Relaxed structures from a DFT study of an O vacancy near the interface of amorphous SiO2 on amorphous InGaZnO4

They can include metastable forms and reference structures, such as a clean host or a free molecule. Learned potentials proposed many of the starting structures, and made any amorphous part.

A reaction's end (Ga20H2In20O149Si35Zn20), relaxed in HSE06:
246
Lattice="11 0 0 0 11 0 0 0 26.3236" pbc="T T T"
O 6.854 4.578 0.038
O 4.719 10.354 0.026
Si 9.285 10.101 0.059
O 7.595 9.991 0.154
O 9.726 0.582 0.32
O 6.685 1.927 0.413
Zn 0.438 5.853 0.537
O 1.546 7.536 0.515
Zn 8.832 2.18 0.559
O 4.61 3.806 0.554
Ga 6.247 0.183 0.699
O 2.145 2.533 0.698
O 2.096 10.473 0.81
In 5.372 5.834 0.937
O 9.542 6.104 0.976
O 6.648 7.474 1.097
O 9.98 9.104 1.157
In 8.62 7.639 1.864
Ga 0.925 8.787 1.897
Zn 2.981 3.912 1.961
O 9.042 3.327 2.094
O 1.059 4.8 2.146
In 1.911 1.057 2.185
O 6.044 10.816 2.465
O 4.29 5.463 2.687
Zn 4.612 9.43 2.717
Ga 10.682 3.683 2.798
O 2.713 8.52 2.837
O 10.966 7.563 3.088
O 0.73 10.3 3.13
O 0.393 2.056 3.2
O 5.946 2.904 3.163
O 3.518 10.985 3.341
O 3.09 2.569 3.418
Zn 7.823 2.62 3.373
O 8.129 8.589 3.614
Ga 5.53 4.568 3.806
Zn 0.824 5.98 3.845
Zn 3.643 7.05 3.769
Zn 7.472 10.376 3.791
O 6.997 5.667 3.886
In 5.053 1.242 4.011
O 8.527 0.98 4.127
Ga 2.238 9.911 4.146
O 5.12 8.274 4.271
O 10.366 4.62 4.427
In 10.617 0.708 4.578
Zn 6.838 7.449 4.822
In 9.927 8.247 4.762
O 2.392 6.207 4.962
Ga 2.554 2.237 5.166
O 6.249 10.95 5.245
In 8.43 4.997 5.334
O 1.696 0.603 5.358
O 7.302 3.267 5.527
O 4.756 4.65 5.478
O 10.03 10.043 5.65
O 2.529 9.082 5.717
O 8.59 6.983 5.782
O 4.242 1.891 5.874
Zn 5.125 9.397 5.944
O 0.168 7.195 6.141
O 10.107 1.996 6.186
O 1.855 3.62 6.194
Zn 10.89 3.773 6.239
In 7.958 1.321 6.25
Ga 3.125 5.014 6.303
Ga 1.891 7.587 6.552
Ga 5.676 3.598 6.733
O 6.239 8.016 6.937
O 9.485 4.863 7.28
In 2.076 10.575 7.254
O 6.188 1.937 7.5
O 2.956 6.415 7.476
Ga 9.968 6.727 7.491
O 4.265 10.197 7.498
Zn 9.949 10.009 7.592
Ga 4.587 1.02 7.658
O 6.601 4.941 7.737
O 7.928 10.777 7.766
O 4.016 3.968 7.916
Ga 7.459 8.947 7.955
O 9.183 8.292 8.102
O 0.332 0.104 8.224
O 2.825 1.342 8.195
Zn 10.5 1.808 8.229
O 8.62 2.285 8.346
Zn 5.599 6.637 8.283
O 1.668 8.73 8.278
Ga 2.491 3.077 8.591
Ga 8 4.02 8.616
O 0.66 3.373 8.844
O 0.274 6.304 8.836
Ga 7.104 1.238 9.16
In 2.24 7.038 9.444
O 5.218 0.667 9.526
O 4.377 7.589 9.507
Ga 10.75 4.793 9.69
O 6.837 8.984 9.672
In 4.815 9.592 9.681
Zn 5.06 4.005 9.82
O 6.79 3.101 9.894
O 8.884 4.992 9.961
Zn 1.061 9.739 10.023
O 3.344 3.089 10.319
O 5.995 5.71 10.491
O 7.79 0.538 10.743
O 10.541 10.627 10.698
O 3.134 5.731 10.791
O 3.057 10.24 10.807
H 9.502 8.107 10.86
In 8.584 9.603 10.868
In 3.57 1.209 11.134
O 1.488 8.123 11.215
Ga 7.653 5.546 11.289
Ga 4.633 6.662 11.337
O 0.46 5.002 11.393
O 9.715 2.534 11.451
Zn 2.279 4.16 11.571
Ga 10.751 1.044 11.796
In 7.635 2.359 11.773
O 1.455 1.791 11.98
O 5.52 2.003 12.144
H 8.104 6.849 12.05
O 4.784 8.375 12.123
In 0.465 6.851 12.51
Zn 10.382 3.887 12.625
O 7.482 4.283 12.606
In 2.813 9.046 12.754
O 7.629 9.335 12.801
O 4.615 5.61 13.146
O 9.998 0.014 13.279
O 3.573 0.881 13.308
O 2.455 4.159 13.528
O 2.292 6.863 13.538
O 10.359 8.322 13.546
Si 5.123 1.321 13.582
O 10.123 5.573 13.644
Zn 8.507 7.773 13.584
Ga 5.821 9.065 13.56
Zn 7.994 0.039 13.704
O 1.362 10.039 13.811
O 6.004 10.969 13.768
O 8.216 1.941 13.997
In 1.918 2.074 14.034
In 5.995 4.205 14.042
Si 3.178 5.571 13.965
Si 10.807 9.818 14.05
O 10.838 2.671 14.103
O 6.721 7.706 14.533
O 4.132 9.143 14.567
O 5.255 2.455 14.694
Si 9.453 2.457 14.926
Si 9.752 5.382 15.219
O 9.053 3.947 15.466
O 3.492 5.59 15.548
O 8.708 6.586 15.579
O 10.213 9.917 15.58
O 6.414 5.27 15.661
Si 7.063 6.696 15.765
O 2.132 1.98 16.003
O 0.086 5.526 16.1
Si 4.074 9.643 16.117
O 9.752 1.462 16.162
O 5.361 10.586 16.345
O 2.755 10.466 16.533
O 7.88 10.73 16.538
Si 9.49 10.932 16.609
O 4.43 3.691 17.085
Si 3.627 5.072 17.071
O 4.251 8.414 17.14
Si 2.494 0.956 17.157
O 6.688 7.368 17.174
Si 6.504 0.159 17.299
O 6.328 1.76 17.453
Si 0.596 5.432 17.622
O 2.121 4.905 17.663
Si 5.268 7.464 17.95
O 3.804 1.375 18.032
Si 4.971 2.486 17.988
O 4.474 6.067 18.032
O 10.002 10.676 18.106
O 1.305 0.895 18.246
O 0.536 6.935 18.235
O 10.601 4.475 18.468
O 6.44 10.508 18.777
Si 10.931 0.649 19.012
O 10.077 2.003 19.239
O 5.706 8.056 19.399
O 5.329 3.059 19.462
O 2.542 8.077 19.576
Si 10.332 3.507 19.734
Si 1.102 7.34 19.682
Si 5.816 9.594 19.939
O 4.277 9.938 20.328
O 0.229 10.977 20.436
O 3.091 3.986 20.47
O 1.291 5.986 20.527
O 0.109 8.348 20.462
O 9.081 4.031 20.637
O 0.629 3.472 20.686
Si 4.67 3.826 20.701
Si 3.269 8.791 20.841
O 5.24 5.333 20.882
Si 1.731 4.552 21.095
Si 0.551 9.67 21.304
O 6.658 9.797 21.288
O 3.981 7.625 21.722
O 2.116 9.529 21.692
O 4.925 2.991 22.056
Si 4.966 6.396 22.066
Si 8.784 3.951 22.225
O 6.411 6.98 22.429
O 7.51 3.015 22.513
O 1.865 4.752 22.686
O 10.775 9.779 22.692
O 8.836 8.038 22.809
Si 6.714 10.375 22.809
O 6.042 0.838 22.941
O 8.489 5.416 22.886
Si 6.086 2.437 23.021
O 10.119 3.444 22.976
O 8.298 10.603 23.104
Si 7.812 6.861 23.177
O 4.324 5.566 23.325
Si 9.384 9.454 23.392
Si 2.874 5.078 23.889
O 6.053 9.368 23.856
O 5.775 2.937 24.53
Si 10.522 3.484 24.546
O 2.337 6.363 24.737
O 0.687 2.399 24.812
O 2.928 3.71 24.764
O 7.563 6.881 24.789
O 9.647 9.382 24.974
O 2.926 0.94 25.092
O 10.848 4.973 25.142
O 2.809 9.113 25.067
O 9.087 3.222 25.293
Si 2.199 2.39 25.408
In 6.185 8.444 25.62
In 8.671 5.288 25.671
Si 2.739 7.607 25.702
Si 3.124 10.508 25.879
Si 5.922 3.251 26.107
O 4.29 7.307 26.177

A reaction's end (Ga20In20O149Si35Zn20), relaxed in HSE06:
244
Lattice="11 0 0 0 11 0 0 0 26.3236" pbc="T T T"
O 6.863 4.559 0.028
O 4.725 10.328 0.046
Si 9.299 10.095 0.075
O 7.609 9.976 0.168
O 9.734 0.569 0.385
O 6.694 1.907 0.42
O 1.559 7.501 0.528
Zn 8.824 2.167 0.601
O 4.625 3.782 0.566
Zn 0.439 5.825 0.582
Ga 6.256 0.164 0.712
O 2.147 2.514 0.72
O 2.09 10.452 0.815
In 5.39 5.814 0.939
O 9.539 6.067 1.016
O 6.676 7.451 1.109
O 9.996 9.071 1.151
In 8.64 7.627 1.898
Ga 0.927 8.769 1.901
Zn 2.988 3.895 1.972
In 1.877 1.034 2.196
O 9.037 3.255 2.177
O 1.045 4.766 2.194
O 6.036 10.809 2.477
O 4.308 5.441 2.689
Zn 4.59 9.428 2.721
O 2.691 8.504 2.849
Ga 10.668 3.659 2.869
O 10.953 7.537 3.098
O 0.721 10.297 3.126
O 5.973 2.887 3.197
O 0.42 2.053 3.306
O 3.486 10.972 3.338
O 3.105 2.56 3.427
Zn 7.84 2.564 3.487
O 8.158 8.601 3.656
Ga 5.543 4.554 3.82
Zn 3.639 7.028 3.753
O 7.006 5.66 3.943
Zn 0.798 5.953 3.885
Zn 7.398 10.353 3.857
In 5.012 1.242 4.001
Ga 2.213 9.895 4.163
O 8.535 0.898 4.255
O 5.114 8.252 4.252
O 10.333 4.596 4.494
In 10.622 0.673 4.65
Zn 6.822 7.451 4.842
In 9.946 8.22 4.792
O 2.394 6.195 4.957
Ga 2.528 2.252 5.162
O 6.134 10.926 5.255
O 1.717 0.602 5.383
In 8.398 5.021 5.422
O 4.748 4.638 5.481
O 7.299 3.239 5.579
O 2.584 9.066 5.724
O 10.5 9.908 5.734
O 4.225 1.927 5.878
O 8.571 7.036 5.852
Zn 5.034 9.362 5.947
O 1.846 3.62 6.224
O 0.17 7.093 6.15
O 10.12 1.94 6.297
Zn 10.869 3.74 6.316
Ga 3.125 5.018 6.305
In 7.952 1.339 6.36
Ga 1.881 7.576 6.538
Ga 5.652 3.603 6.758
O 6.199 7.989 6.936
O 9.468 4.868 7.319
In 1.963 10.552 7.253
O 2.951 6.415 7.473
O 4.219 10.202 7.528
O 8.133 10.591 7.478
Ga 4.479 1.026 7.593
O 6.11 1.898 7.555
Ga 10.013 6.702 7.557
Zn 10.012 9.923 7.616
O 6.618 4.974 7.675
Ga 7.511 8.891 7.832
O 3.99 3.957 7.925
O 2.733 1.327 8.149
O 1.604 8.694 8.24
Zn 10.381 1.763 8.337
O 9.202 8.21 8.283
O 0.3 0.067 8.44
O 8.488 2.317 8.407
Zn 5.696 6.658 8.392
Ga 2.422 3.068 8.536
Ga 7.97 4.112 8.662
O 0.591 3.343 8.799
O 0.33 6.257 8.865
Ga 6.773 1.553 9.321
In 2.284 7.008 9.434
O 4.361 7.652 9.505
O 6.815 9.115 9.542
O 5.024 0.737 9.617
In 4.729 9.644 9.623
Ga 10.763 4.754 9.712
O 6.628 3.325 9.915
Zn 4.871 4.198 9.873
O 8.932 4.973 10.008
Zn 0.956 9.655 10.012
O 3.19 3.038 10.298
O 6.197 5.971 10.429
O 3.409 5.617 10.634
O 7.656 0.785 10.715
In 8.319 9.857 10.729
O 2.912 10.153 10.767
O 10.317 10.368 10.806
In 3.302 1.146 11.072
O 1.435 7.999 11.177
Ga 4.77 6.722 11.335
O 9.772 2.474 11.426
O 0.534 4.969 11.391
Ga 7.867 5.92 11.37
Zn 2.365 4.253 11.553
Ga 10.645 0.898 11.841
In 7.711 2.61 11.789
O 1.359 1.546 12.003
O 4.78 8.435 12.105
O 5.68 2.295 12.262
Zn 10.465 3.832 12.619
O 7.58 4.506 12.595
In 0.423 6.799 12.573
O 7.583 9.459 12.618
In 2.783 8.959 12.733
Zn 8.388 7.689 12.983
O 4.638 5.64 13.098
O 3.634 1.018 13.179
O 10.236 8.296 13.439
O 9.954 10.99 13.362
O 2.498 4.147 13.486
O 2.316 6.838 13.487
Ga 5.824 9.136 13.541
Si 5.173 1.453 13.556
O 5.999 0.05 13.727
Zn 7.965 0.111 13.695
O 10.229 5.473 13.695
O 1.307 9.908 13.777
Si 3.221 5.56 13.941
O 8.257 2.014 13.982
In 1.935 2.067 14.011
In 6.056 4.207 13.981
Si 10.745 9.724 14.049
O 10.879 2.639 14.105
O 6.871 7.81 14.395
O 4.147 9.174 14.541
O 5.237 2.505 14.756
Si 9.5 2.454 14.947
Si 9.79 5.372 15.261
O 9.121 3.922 15.536
O 6.401 5.397 15.534
O 3.495 5.58 15.523
O 8.761 6.56 15.626
Si 7.14 6.784 15.649
O 10.227 9.823 15.6
O 2.167 2.017 15.976
O 9.798 1.4 16.131
O 0.139 5.521 16.127
Si 4.088 9.668 16.098
O 5.392 10.587 16.329
O 2.771 10.508 16.481
O 7.902 10.723 16.529
Si 9.517 10.878 16.601
O 6.69 7.492 17.03
Si 2.515 0.986 17.131
O 4.478 3.712 17.089
Si 3.674 5.088 17.054
O 4.226 8.444 17.131
Si 6.53 0.16 17.291
O 6.357 1.762 17.444
Si 0.643 5.423 17.645
O 2.182 4.933 17.682
Si 5.311 7.505 17.872
O 3.824 1.391 18.012
Si 5.003 2.493 17.976
O 4.549 6.093 17.972
O 10.031 10.652 18.103
O 1.317 0.914 18.207
O 0.546 6.918 18.271
O 10.667 4.441 18.488
O 6.46 10.528 18.777
Si 10.962 0.634 18.997
O 10.099 1.978 19.253
O 5.764 8.059 19.335
O 5.353 3.047 19.46
O 2.56 8.037 19.6
Si 1.115 7.315 19.715
Si 10.371 3.479 19.751
Si 5.844 9.581 19.919
O 4.302 9.906 20.31
O 0.299 10.957 20.412
O 3.119 3.991 20.471
O 0.131 8.332 20.494
O 1.289 5.96 20.564
O 0.663 3.431 20.713
Si 4.698 3.816 20.699
O 9.122 4.012 20.655
Si 3.299 8.766 20.847
O 5.278 5.319 20.888
Si 1.754 4.527 21.112
Si 0.589 9.664 21.309
O 6.672 9.767 21.282
O 4.026 7.61 21.728
O 2.152 9.509 21.706
O 4.945 2.98 22.055
Si 5.002 6.376 22.076
Si 8.811 3.937 22.24
O 6.446 6.962 22.446
O 7.528 3.011 22.527
O 1.896 4.714 22.704
O 10.8 9.8 22.69
O 8.874 8.033 22.826
Si 6.731 10.358 22.799
O 6.059 0.822 22.92
O 8.525 5.406 22.901
Si 6.104 2.42 23.018
O 10.134 3.423 23.009
O 8.315 10.597 23.085
Si 7.85 6.853 23.189
O 4.353 5.545 23.333
Si 9.412 9.463 23.391
Si 2.905 5.054 23.901
O 6.081 9.361 23.865
O 5.784 2.903 24.534
Si 10.537 3.465 24.577
O 2.364 6.34 24.744
O 0.704 2.381 24.834
O 2.951 3.69 24.788
O 7.598 6.876 24.801
O 9.671 9.416 24.975
O 2.942 0.923 25.115
O 2.818 9.089 25.083
O 10.862 4.956 25.172
O 9.108 3.203 25.335
Si 2.216 2.372 25.428
In 6.211 8.427 25.629
In 8.688 5.277 25.687
Si 2.753 7.581 25.715
Si 3.131 10.485 25.894
Si 5.933 3.228 26.107
O 4.308 7.291 26.192
